Relaxed point defects in ZnAlON (Pca21)

Each is one defect in a periodic cell, named by the atoms that it adds and removes. Nearby atoms may have rearranged, and its site needn't be the most stable one. Unless it was free, the lattice is the bulk crystal's, which may come from another functional.

Al in place of one N atom (Al17N15O16Zn16, charge +2), loosely relaxed in r2SCAN+rVV10:
64
Lattice="-5.4662 -6.2967 5.0872 5.4662 -6.2967 5.0872 -5.4662 6.2967 5.0872" pbc="T T T"
O 0.518 -2.297 2.371
Al -0.498 -0.698 2.596
N -0.559 -0.653 4.445
N -3.299 0.728 4.396
O -3.131 -2.233 4.526
O -0.382 -4.005 4.617
Al -4.997 -5.67 5.039
Zn -2.346 -3.941 5.045
Zn 0.396 -2.253 5.035
Al 0.502 -5.519 5.071
Zn -5.064 -2.279 5.097
Al -2.32 -0.709 5.059
Al -5.02 0.736 5.067
Zn -2.327 2.273 5.079
Zn 3.229 -4.109 5.221
Al -4.009 -7.703 6.264
N 3.293 -6.939 6.92
N 0.525 -5.632 6.93
N -2.272 -0.686 6.899
N -4.943 0.721 6.928
N -2.33 -7.037 6.951
O 0.334 -8.55 7.143
O -2.418 -4.017 7.084
O -5.127 -2.266 7.112
O -2.313 2.261 7.134
O 3.146 -4.013 7.216
O 0.344 -2.275 7.198
Zn -0.495 -4.095 7.472
Al -0.533 -0.662 7.475
Zn 2.306 -8.52 7.595
Al -0.484 -7.023 7.635
Al 2.258 -5.533 7.637
Zn -5.706 -4.131 7.649
Zn -3.193 -2.251 7.619
Al -5.897 -0.724 7.616
Al -3.215 0.753 7.615
Zn -5.889 2.256 7.641
Al -3.326 -5.448 7.674
Zn -2.738 -8.744 8.073
N -0.652 -0.62 9.323
Zn 0.134 -2.336 9.43
N -0.572 -7.005 9.493
N -3.279 -5.618 9.512
N -5.913 -0.67 9.479
N -8.707 0.742 9.499
N -3.257 0.75 9.483
O -0.45 -4.093 9.583
O -0.32 -10.379 9.735
O -5.874 -3.965 9.737
O -3.106 -2.261 9.664
O -3.06 -8.584 9.93
O -8.67 -2.181 9.864
Al -7.603 -0.628 10.045
Al -2.305 -0.713 10.137
Al -5.022 -5.5 10.159
Zn -2.374 -4.011 10.183
Zn -5.043 -2.267 10.188
Al -2.256 -6.983 10.265
N -4.912 -5.576 12.011
N -2.191 -6.938 12.123
O -2.36 -3.973 12.21
Zn -3.113 -8.569 12.589
Al -3.207 -5.5 12.715
Zn -5.813 -4.03 12.745

Al in place of one N atom (Al17N15O16Zn16, charge +4), relaxed in r2SCAN+rVV10:
64
Lattice="-5.4662 -6.2967 5.0872 5.4662 -6.2967 5.0872 -5.4662 6.2967 5.0872" pbc="T T T"
O 0.494 -1.817 1.877
Al -0.667 -0.804 2.793
N -3.293 0.677 4.424
O -0.393 -4.012 4.581
O -3.125 -2.278 4.626
N -0.547 -0.696 4.592
Zn -5.052 3.857 4.866
Zn -2.339 2.262 5.007
Al 0.519 -5.529 5.09
Zn 3.149 -4.001 5.134
Zn -5.076 -2.209 5.086
Al -5.023 0.718 5.083
Zn -2.351 -4.002 5.158
Zn 0.418 -2.311 5.163
Al -2.333 -0.737 5.175
Al -4.369 -6.605 6.022
N -2.419 -6.881 6.901
N 0.509 -5.57 6.945
N -4.941 0.662 6.948
O 0.323 -8.46 7.041
N 3.228 -6.992 7.013
N -2.22 -0.679 7.028
O -5.108 -2.38 7.124
O -2.498 2.321 7.061
O 3.206 -4.081 7.164
O -2.361 -3.96 7.188
O 0.414 -2.285 7.216
Zn -5.726 -4.257 7.542
Al -0.516 -6.966 7.603
Zn -0.411 -4.026 7.622
Al -5.892 -0.812 7.62
Al -0.515 -0.833 7.633
Zn -3.133 -8.572 7.749
Zn 2.225 -8.545 7.688
Al 2.233 -5.547 7.654
Zn -3.191 -2.234 7.681
Al -3.222 0.763 7.658
Zn -5.928 2.124 7.7
Al -3.078 -5.401 7.889
O -0.465 -10.135 9.485
N -0.6 -6.963 9.459
N -5.913 -0.671 9.475
N -3.214 0.723 9.521
N -0.402 -0.629 9.627
N -8.81 0.65 9.61
O -3.135 -8.553 9.72
N -3.289 -5.571 9.683
O -0.434 -4.07 9.677
O -5.819 -4.035 9.716
O -8.556 -2.231 9.69
O -3.019 -2.234 9.709
Zn -4.98 -2.271 10.094
Al -7.59 -0.763 10.091
Al -2.269 -7.051 10.238
Al -2.23 -0.692 10.237
Al -5.029 -5.532 10.313
Zn -2.328 -3.958 10.295
N -2.179 -7.026 12.094
N -4.976 -5.531 12.29
O -2.37 -3.999 12.33
Zn -6.082 -3.781 12.444
Zn -3.059 -8.646 12.711
Al -3.106 -5.586 12.708
Al -5.111 -5.3 14.216

Al in place of one N atom (Al17N15O16Zn16, charge +6), loosely relaxed in r2SCAN+rVV10:
64
Lattice="-5.4662 -6.2967 5.0872 5.4662 -6.2967 5.0872 -5.4662 6.2967 5.0872" pbc="T T T"
O 0.511 -1.863 1.978
Al -0.731 -0.983 2.85
N -3.305 0.716 4.422
O -0.377 -4.013 4.572
O -3.116 -2.25 4.606
N -0.562 -0.68 4.608
Al 0.568 -5.525 5.056
Zn -2.359 -3.979 5.105
Zn -5.064 -2.232 5.067
Al -5.041 0.701 5.057
Zn -2.469 2.306 5.131
Zn 3.173 -4 5.15
Zn 0.402 -2.309 5.159
Al -2.361 -0.704 5.18
N -2.385 -6.955 6.872
N 0.523 -5.632 6.909
N -4.924 0.738 6.918
N 3.259 -6.948 7.009
N -2.243 -0.662 7.025
O 0.369 -8.516 7.067
O -2.429 -3.987 7.131
O -5.078 -2.296 7.099
O -2.462 2.342 7.115
O 3.087 -3.998 7.186
O 0.344 -2.291 7.261
Zn -0.454 -4.094 7.429
Al -0.458 -7.036 7.608
Al -0.536 -0.766 7.571
Al -5.849 -0.718 7.584
Zn -5.861 2.237 7.648
Zn 2.246 -8.535 7.681
Al 2.228 -5.531 7.663
Zn -3.166 -2.237 7.691
Al -3.216 0.785 7.665
Zn -3.076 -8.584 7.861
Al -2.805 -5.487 7.913
Zn -6.113 -3.661 7.907
N -5.815 -0.697 9.436
N -0.616 -6.999 9.452
O -0.558 -4.214 9.542
Zn 0.119 -2.546 9.502
N -3.166 0.731 9.521
O -0.426 -10.196 9.58
N -3.336 -5.6 9.625
N -0.359 -0.681 9.635
N -8.748 0.625 9.615
O -2.966 -2.241 9.711
O -3.145 -8.558 9.801
O -5.871 -3.99 9.799
O -8.672 -2.116 9.784
Al -7.459 -0.692 10.06
Zn -4.892 -2.242 10.17
Al -2.203 -0.684 10.238
Al -2.274 -7.055 10.26
Al -5.049 -5.517 10.312
Zn -2.391 -3.996 10.313
Al -9.643 -0.903 10.835
N -2.161 -6.987 12.113
N -4.948 -5.528 12.307
O -2.336 -3.972 12.32
Zn -6.043 -3.824 12.529
Zn -3.153 -8.54 12.687
Al -3.083 -5.543 12.73
Al -5.047 -5.343 14.32

Al in place of one N atom (Al17N15O16Zn16, charge -2), loosely relaxed in r2SCAN+rVV10:
64
Lattice="-5.4662 -6.2967 5.0872 5.4662 -6.2967 5.0872 -5.4662 6.2967 5.0872" pbc="T T T"
O 0.353 -2.266 2.058
Al -0.457 -0.683 2.526
N -0.526 -0.717 4.414
N -3.267 0.63 4.39
O -0.422 -4.05 4.627
O -3.074 -2.32 4.553
Zn 0.419 -2.319 5.029
Al 0.461 -5.547 5.119
Zn 3.252 -4.072 5.133
Al -2.273 -0.794 5.061
Al -4.982 0.673 5.114
Zn -2.464 2.23 5.12
Zn -5.067 4.075 5.129
Zn -5.067 -2.505 5.19
Zn -2.583 -4.116 5.3
Al -4.936 -4.883 6.81
N 3.273 -7.031 6.927
N -2.276 -0.724 6.913
N -2.119 -7.034 6.983
N 0.559 -5.694 6.963
O 0.385 -2.264 7.039
N -4.96 0.76 6.971
O 0.459 -8.563 7.08
O 2.769 -3.949 7.123
O -2.499 2.263 7.096
O -5.094 -2.081 7.227
O -1.998 -4.008 7.312
Al -0.53 -0.803 7.489
Zn 2.357 -8.602 7.646
Al 2.278 -5.604 7.612
Zn -3.174 -2.403 7.597
Al -3.235 0.713 7.643
Zn -3.156 -8.554 7.652
Al -0.393 -7.113 7.666
Zn -0.124 -4.029 7.683
Al -5.946 -0.63 7.675
Zn -5.908 2.303 7.7
Al -2.914 -5.523 7.77
Zn -6.298 -3.671 8.028
O -0.493 -10.303 9.198
N -0.587 -0.8 9.331
N -8.708 0.608 9.341
N -0.464 -7.09 9.532
N -6.018 -0.659 9.526
N -3.274 0.676 9.507
N -3.149 -5.639 9.612
Al 0.386 -11.844 9.659
O -3.083 -8.606 9.671
O -0.256 -4.041 9.716
O -8.573 -2.271 9.7
O -3.075 -2.292 9.668
Al -4.964 -5.563 10.09
O -5.907 -3.961 10.062
Zn -2.222 -3.998 10.148
Al -2.25 -0.75 10.15
Al -2.194 -7.12 10.195
Zn -4.987 -2.189 10.159
Al -7.743 -0.727 10.197
N -2.162 -7.014 12.029
N -4.923 -5.688 11.994
O -2.351 -4.031 12.169
Zn -5.935 -4.012 12.335
Al -3.175 -5.576 12.595
Zn -3.22 -8.458 12.744

Al in place of one N atom (Al17N15O16Zn16, charge -4), loosely relaxed in r2SCAN+rVV10:
64
Lattice="-5.4662 -6.2967 5.0872 5.4662 -6.2967 5.0872 -5.4662 6.2967 5.0872" pbc="T T T"
O 0.269 -2.278 2.116
Al -0.464 -0.657 2.536
N -0.496 -0.718 4.426
N -3.264 0.638 4.361
O -3.047 -2.3 4.544
O -0.394 -4.027 4.664
Zn 3.195 -4.071 4.905
Zn -2.41 2.385 4.879
Al -2.248 -0.763 5.042
Al 0.47 -5.542 5.136
Zn 0.478 -2.305 5.094
Al -4.973 0.665 5.097
Zn -5.053 -2.539 5.216
Zn -5.216 4.068 5.175
Zn -2.593 -4.08 5.326
O 2.53 -4.065 6.691
N 3.268 -7.034 6.913
Al -5.004 -4.8 6.901
N -2.221 -0.729 6.891
N -2.108 -6.985 7.027
N 0.53 -5.743 6.977
N -4.977 0.755 6.95
O -2.488 2.244 6.998
O 0.459 -8.564 7.099
O 0.475 -2.268 7.118
O -4.993 -2.035 7.222
O -1.982 -3.994 7.309
Zn -3.195 -8.553 7.489
Al -0.482 -0.824 7.525
Zn 2.352 -8.601 7.637
Al 2.276 -5.581 7.556
Zn -3.121 -2.381 7.619
Al -3.23 0.703 7.561
Al -0.402 -7.134 7.695
Zn -0.089 -4.038 7.658
Al -5.95 -0.659 7.681
Zn -5.909 2.274 7.744
Al -2.935 -5.499 7.774
Zn -6.418 -3.549 8.113
O -0.484 -10.326 9.163
N -0.622 -0.758 9.354
N -3.32 0.617 9.41
N -8.698 0.659 9.373
O -3.088 -8.569 9.55
N -6.038 -0.621 9.54
N -0.443 -7.127 9.554
N -3.116 -5.658 9.611
O -0.293 -4.067 9.704
O -3.074 -2.301 9.687
Al 0.395 -11.834 9.752
Al -4.903 -5.604 10.139
Zn -5.035 -2.19 10.14
O -8.794 -2.113 10.059
Al -2.283 -0.738 10.137
Al -2.184 -7.145 10.191
O -5.687 -4.012 10.206
Zn -2.247 -4.019 10.181
Al -7.765 -0.684 10.247
N -2.161 -7.032 12.021
N -4.878 -5.755 12.029
O -2.356 -4.051 12.193
Zn -5.918 -4.061 12.287
Al -3.161 -5.621 12.63
Zn -2.991 -8.657 12.869

Al in place of one N atom (Al17N15O16Zn16, charge +3, atomic moments summing to 0.5 μB), loosely relaxed in r2SCAN+rVV10:
64
Lattice="-5.4662 -6.2967 5.0872 5.4662 -6.2967 5.0872 -5.4662 6.2967 5.0872" pbc="T T T"
O 0.45 -2.224 2.233
Al -0.567 -0.732 2.657
N -3.296 0.724 4.411
N -0.56 -0.664 4.481
O -0.36 -4.005 4.592
O -3.128 -2.232 4.553
Al -4.986 -5.548 4.992
Zn -2.322 -3.936 5.042
Al 0.521 -5.527 5.061
Zn -5.061 -2.258 5.095
Zn 0.384 -2.261 5.079
Al -2.32 -0.71 5.099
Al -5.022 0.72 5.069
Zn -2.329 2.276 5.079
Zn 3.203 -4.089 5.209
Al -4.013 -7.638 6.201
N -2.342 -7.041 6.932
N 3.267 -6.943 6.944
N 0.516 -5.631 6.921
N -2.239 -0.68 6.947
N -4.935 0.717 6.931
O 0.335 -8.549 7.118
O -2.443 -4.018 7.082
O -5.119 -2.295 7.114
O -2.332 2.273 7.122
O 3.133 -4.018 7.212
O 0.34 -2.283 7.229
Zn -0.517 -4.114 7.47
Al -0.509 -0.663 7.546
Zn 2.291 -8.528 7.616
Al -0.481 -7.031 7.623
Al 2.238 -5.538 7.648
Zn -5.782 -4.11 7.642
Zn -3.184 -2.243 7.631
Al -5.887 -0.735 7.607
Al -3.21 0.755 7.626
Zn -5.879 2.268 7.619
Al -3.263 -5.478 7.68
Zn -2.776 -8.735 8.051
Zn 0.174 -2.421 9.398
N -0.546 -0.664 9.449
N -0.581 -7.009 9.48
N -3.297 -5.614 9.508
N -5.888 -0.685 9.467
N -8.693 0.737 9.509
N -3.226 0.734 9.491
O -0.475 -4.135 9.577
O -0.352 -10.326 9.702
O -5.863 -3.988 9.696
O -3.074 -2.261 9.666
O -3.085 -8.575 9.911
O -8.686 -2.163 9.858
Al -7.573 -0.635 10.024
Al -5.024 -5.514 10.19
Zn -2.382 -4.015 10.2
Zn -5.013 -2.281 10.172
Al -2.274 -0.722 10.166
Al -2.261 -6.982 10.255
N -4.915 -5.574 12.046
N -2.185 -6.939 12.116
O -2.357 -3.97 12.223
Zn -3.114 -8.565 12.555
Al -3.194 -5.499 12.716
Zn -5.836 -4.007 12.709

Al in place of one N atom (Al17N15O16Zn16, charge +5, atomic moments summing to 0.4 μB), loosely relaxed in r2SCAN+rVV10:
64
Lattice="-5.4662 -6.2967 5.0872 5.4662 -6.2967 5.0872 -5.4662 6.2967 5.0872" pbc="T T T"
O 0.474 -1.968 2.003
Al -0.643 -0.832 2.812
N -3.3 0.72 4.43
O -0.373 -4.009 4.567
O -3.115 -2.248 4.606
N -0.549 -0.674 4.614
Al 0.553 -5.522 5.058
Zn -2.348 -3.975 5.097
Zn -5.057 -2.23 5.088
Al -5.034 0.705 5.077
Zn -2.433 2.315 5.108
Zn 3.17 -4.004 5.163
Zn 0.399 -2.309 5.151
Al -2.346 -0.707 5.167
Al -4.225 -7.173 5.833
N -2.405 -6.956 6.893
N 0.513 -5.616 6.917
N -4.931 0.729 6.94
N 3.271 -6.938 7.02
N -2.237 -0.666 7.02
O 0.361 -8.491 7.073
O -2.455 -3.99 7.133
O -5.093 -2.314 7.121
O -2.45 2.328 7.109
O 3.118 -4.012 7.2
O 0.353 -2.3 7.272
Zn -0.514 -4.117 7.468
Al -0.49 -7.011 7.622
Al -0.527 -0.765 7.573
Al -5.867 -0.734 7.602
Zn -5.839 2.3 7.613
Zn 2.272 -8.523 7.674
Al 2.221 -5.531 7.665
Zn -3.177 -2.23 7.69
Al -3.217 0.777 7.666
Al -3.081 -5.473 7.826
Zn -5.953 -3.914 7.785
Zn -3.081 -8.606 7.859
N -0.596 -7 9.471
Zn 0.212 -2.538 9.461
N -5.848 -0.688 9.455
N -3.172 0.728 9.527
O -0.428 -10.192 9.579
N -3.326 -5.589 9.625
O -0.524 -4.188 9.574
N -0.363 -0.688 9.637
N -8.739 0.644 9.591
O -2.986 -2.232 9.713
O -3.138 -8.557 9.802
O -5.866 -3.996 9.78
O -8.691 -2.108 9.807
Al -7.499 -0.689 10.079
Al -2.269 -7.036 10.243
Zn -4.927 -2.249 10.158
Al -2.202 -0.689 10.248
Al -5.037 -5.51 10.324
Zn -2.369 -3.99 10.28
N -2.168 -6.984 12.101
N -4.946 -5.522 12.312
O -2.333 -3.965 12.3
Zn -6.03 -3.811 12.542
Zn -3.105 -8.561 12.68
Al -3.074 -5.532 12.724
Al -5.045 -5.347 14.337

Al in place of one N atom (Al17N15O16Zn16, charge -1, atomic moments summing to 0.5 μB), loosely relaxed in r2SCAN+rVV10:
64
Lattice="-5.4662 -6.2967 5.0872 5.4662 -6.2967 5.0872 -5.4662 6.2967 5.0872" pbc="T T T"
O 0.357 -2.292 2.064
Al -0.463 -0.774 2.629
N -3.27 0.633 4.392
N -0.53 -0.745 4.486
O -0.38 -4.055 4.608
O -3.085 -2.327 4.588
Al 0.485 -5.568 5.106
Zn 3.261 -4.063 5.132
Zn -5.079 -2.427 5.131
Zn 0.451 -2.332 5.075
Al -2.288 -0.787 5.093
Al -4.99 0.695 5.097
Zn -2.478 2.236 5.129
Zn -5.062 4.077 5.125
Zn -2.377 -4.093 5.163
Al -5.099 -4.971 6.818
N -2.26 -0.707 6.939
N -2.133 -7.048 6.962
N 3.295 -7.009 6.956
N 0.536 -5.671 6.955
N -4.945 0.735 6.956
O 0.478 -8.535 7.082
O 2.767 -3.938 7.116
O 0.331 -2.298 7.078
O -2.488 2.262 7.101
O -2.2 -4.059 7.205
O -5.045 -2.131 7.154
Al -0.523 -0.799 7.522
Al 2.262 -5.581 7.615
Zn -3.145 -2.347 7.626
Al -5.914 -0.677 7.64
Zn -3.151 -8.572 7.653
Zn 2.362 -8.591 7.657
Al -0.408 -7.095 7.65
Al -3.021 -5.613 7.748
Zn -0.278 -4.058 7.659
Al -3.227 0.721 7.655
Zn -5.884 2.272 7.671
Zn -6.328 -3.661 8.077
O -0.464 -10.232 9.2
N -0.543 -0.752 9.368
N -8.648 0.652 9.357
N -0.489 -7.048 9.51
N -5.989 -0.689 9.498
N -3.25 0.677 9.517
Al 0.442 -11.775 9.583
N -3.188 -5.636 9.599
O -3.079 -8.603 9.67
O -0.29 -4.028 9.69
O -8.572 -2.266 9.686
O -3.04 -2.283 9.673
Al -4.981 -5.573 10.148
O -5.899 -3.968 10.101
Al -2.208 -7.11 10.189
Zn -2.242 -4.015 10.153
Zn -4.957 -2.199 10.167
Al -7.72 -0.737 10.176
Al -2.214 -0.735 10.17
N -2.154 -7.028 12.027
N -4.904 -5.678 12.061
O -2.335 -4.018 12.17
Zn -5.93 -3.978 12.331
Al -3.132 -5.574 12.603
Zn -3.252 -8.461 12.734

Al in place of one N atom (Al17N15O16Zn16, charge -3, atomic moments summing to 0.6 μB), loosely relaxed in r2SCAN+rVV10:
64
Lattice="-5.4662 -6.2967 5.0872 5.4662 -6.2967 5.0872 -5.4662 6.2967 5.0872" pbc="T T T"
O 0.318 -2.267 2.083
Al -0.467 -0.676 2.537
N -0.512 -0.725 4.424
N -3.26 0.641 4.369
O -0.403 -4.039 4.641
O -3.057 -2.309 4.554
Zn 3.222 -4.077 5.023
Zn -2.386 2.287 5.007
Al 0.464 -5.55 5.121
Zn 0.446 -2.314 5.073
Al -2.258 -0.775 5.058
Al -4.976 0.678 5.097
Zn -5.055 -2.505 5.182
Zn -5.126 4.071 5.152
Zn -2.572 -4.1 5.304
N 3.264 -7.043 6.926
Al -5.022 -4.815 6.903
O 2.593 -4.024 6.865
N -2.233 -0.715 6.908
N -2.143 -7.013 6.989
N 0.525 -5.732 6.962
N -4.966 0.767 6.953
O -2.492 2.258 7.043
O 0.449 -8.564 7.092
O 0.429 -2.268 7.089
O -4.988 -2.025 7.166
O -1.999 -4.009 7.291
Al -0.496 -0.812 7.525
Zn -3.174 -8.563 7.594
Zn 2.343 -8.607 7.645
Al 2.261 -5.606 7.577
Zn -3.125 -2.385 7.612
Al -3.231 0.712 7.599
Al -0.421 -7.127 7.67
Zn -0.113 -4.04 7.662
Al -5.931 -0.649 7.665
Zn -5.903 2.293 7.718
Al -2.955 -5.505 7.761
Zn -6.391 -3.505 8.082
O -0.484 -10.307 9.188
N -0.598 -0.768 9.363
N -8.709 0.634 9.375
N -0.459 -7.096 9.531
N -6.023 -0.648 9.524
N -3.297 0.643 9.455
O -3.084 -8.586 9.617
N -3.133 -5.651 9.605
O -0.281 -4.05 9.703
O -3.071 -2.3 9.68
Al 0.39 -11.824 9.75
O -8.686 -2.207 9.808
Al -4.926 -5.6 10.131
Zn -5.011 -2.206 10.148
Al -2.267 -0.746 10.149
Al -2.188 -7.127 10.193
O -5.781 -4.014 10.191
Zn -2.237 -4.016 10.171
Al -7.753 -0.719 10.206
N -2.153 -7.02 12.026
N -4.882 -5.739 12.025
O -2.353 -4.044 12.191
Zn -5.912 -4.054 12.321
Al -3.16 -5.604 12.63
Zn -3.101 -8.566 12.792

Al in place of one Zn atom (Al41N40O40Zn39, charge +1), loosely relaxed in r2SCAN+rVV10:
160
Lattice="0 12.5934 0 5.4662 6.2967 -10.1744 -10.9323 6.2967 -5.0872" pbc="T T T"
N -2.205 11.906 -13.4
N -4.935 13.296 -13.404
O -5.112 16.628 -13.42
N -2.21 18.196 -13.403
N -4.936 19.582 -13.409
O -2.372 14.876 -13.231
O -2.374 21.165 -13.226
O -5.103 22.916 -13.232
Zn -3.147 10.327 -12.721
Al -5.937 11.856 -12.725
Al -0.469 11.856 -12.726
Al -3.2 13.332 -12.72
Zn -5.892 14.85 -12.714
Zn -0.405 14.862 -12.717
Zn -3.12 16.62 -12.705
Al -5.942 18.162 -12.745
Al -0.469 18.151 -12.723
Al -3.204 19.633 -12.72
Zn -5.88 21.165 -12.724
Zn -0.418 21.158 -12.724
N -5.991 11.901 -10.858
N -0.523 11.905 -10.86
N -3.258 13.286 -10.859
N 2.228 13.277 -10.857
N -5.98 18.173 -10.885
N -0.524 18.2 -10.858
N -3.258 19.579 -10.859
N 2.213 19.593 -10.858
O -0.362 8.572 -10.682
O -3.092 10.319 -10.681
O 2.378 10.316 -10.684
O -5.822 14.874 -10.698
O -0.352 14.868 -10.68
O -3.097 16.611 -10.691
O 2.38 16.624 -10.68
O -5.826 21.155 -10.683
Zn -2.316 8.564 -10.176
Zn 3.131 8.571 -10.175
Zn -5.046 10.319 -10.18
Zn 0.408 10.325 -10.183
Al 3.207 11.844 -10.182
Al -7.725 11.855 -10.184
Al -2.257 11.854 -10.179
Al -4.99 13.33 -10.181
Al 0.482 13.33 -10.181
Zn -7.785 14.866 -10.179
Zn -2.307 14.855 -10.172
Zn 3.144 14.87 -10.177
Zn -5.043 16.614 -10.157
Zn 0.422 16.624 -10.179
Al -7.719 18.146 -10.191
Al -2.257 18.152 -10.179
Al 3.207 18.161 -10.177
Al -4.99 19.619 -10.186
Al 0.472 19.633 -10.178
Zn -7.78 21.159 -10.184
N 3.263 5.611 -8.312
N 0.531 6.99 -8.312
N -7.676 11.898 -8.31
N -2.204 11.902 -8.313
N 3.263 11.902 -8.322
N -4.946 13.282 -8.314
N 0.533 13.286 -8.315
N -7.666 18.201 -8.324
N -2.204 18.194 -8.315
N -4.937 19.573 -8.32
O -7.834 8.578 -8.126
O -2.37 8.566 -8.134
O 3.104 8.579 -8.142
O -5.102 10.317 -8.137
O 0.362 10.319 -8.139
O -7.839 14.867 -8.138
O -2.372 14.865 -8.134
O 3.1 14.869 -8.137
O -5.102 16.612 -8.13
O 0.364 16.617 -8.135
Zn -8.617 10.321 -7.677
Al -3.204 7.03 -7.636
Al 2.261 7.038 -7.633
Zn -5.87 8.561 -7.644
Zn -0.417 8.566 -7.632
Zn -3.143 10.321 -7.639
Zn 2.304 10.331 -7.635
Al -5.94 11.848 -7.638
Al -0.472 11.857 -7.638
Al -8.671 13.334 -7.638
Al -3.209 13.328 -7.638
Al 2.261 13.336 -7.637
Zn -5.883 14.86 -7.631
Zn -0.416 14.863 -7.638
Zn -8.613 16.624 -7.642
Zn -3.144 16.618 -7.628
Zn 2.316 16.624 -7.642
Al -5.937 18.149 -7.634
Al -0.472 18.153 -7.635
Al -8.664 19.628 -7.642
N -0.528 5.605 -5.766
N -8.721 6.997 -5.775
N -3.265 6.986 -5.767
N 2.205 6.991 -5.765
N -6.02 11.88 -5.769
N -0.528 11.901 -5.77
N -8.731 13.286 -5.772
N -3.274 13.277 -5.771
N 2.211 13.282 -5.771
N -5.997 18.197 -5.771
O 2.372 4.022 -5.591
O -5.842 8.575 -5.593
O -0.36 8.568 -5.584
O -3.097 10.317 -5.594
O 2.371 10.318 -5.598
O -5.837 14.861 -5.591
O -0.366 14.865 -5.588
O -8.57 16.622 -5.598
O -3.096 16.615 -5.583
O -8.736 10.334 -5.533
Zn 0.417 4.025 -5.109
Al -2.261 5.558 -5.087
Al -10.441 7.049 -5.09
Al -4.998 7.033 -5.091
Al 0.471 7.032 -5.086
Zn -7.768 8.552 -5.083
Zn -2.317 8.565 -5.097
Al -10.494 10.289 -5.072
Zn -5.041 10.321 -5.089
Zn 0.415 10.323 -5.092
Al -7.744 11.864 -5.088
Al -2.263 11.853 -5.095
Al -10.453 13.337 -5.094
Al -5.007 13.322 -5.092
Al 0.474 13.329 -5.098
Zn -7.788 14.871 -5.092
Zn -2.327 14.855 -5.1
Zn -10.524 16.628 -5.1
Zn -5.053 16.616 -5.094
Al -7.726 18.15 -5.091
N -2.193 5.603 -3.212
N -4.932 6.99 -3.225
N 0.523 6.979 -3.21
N -2.203 11.903 -3.228
N -4.939 13.283 -3.226
N 0.532 13.287 -3.224
O -5.105 4.021 -3.05
O -2.372 8.573 -3.052
O 0.364 4.013 -3.043
O -5.104 10.319 -3.049
O 0.361 10.323 -3.042
O -2.365 14.869 -3.043
Zn -0.423 2.262 -2.59
Zn -3.158 4.028 -2.559
Al -3.2 7.037 -2.55
Zn -0.423 8.57 -2.562
Zn -3.147 10.326 -2.552
Al -3.205 13.33 -2.553
Al -0.465 5.545 -2.547
Al -0.474 11.86 -2.55
N -0.525 11.937 -0.681
N -0.461 5.485 -0.636
O -0.271 2.404 -0.458
O -0.368 8.556 -0.513
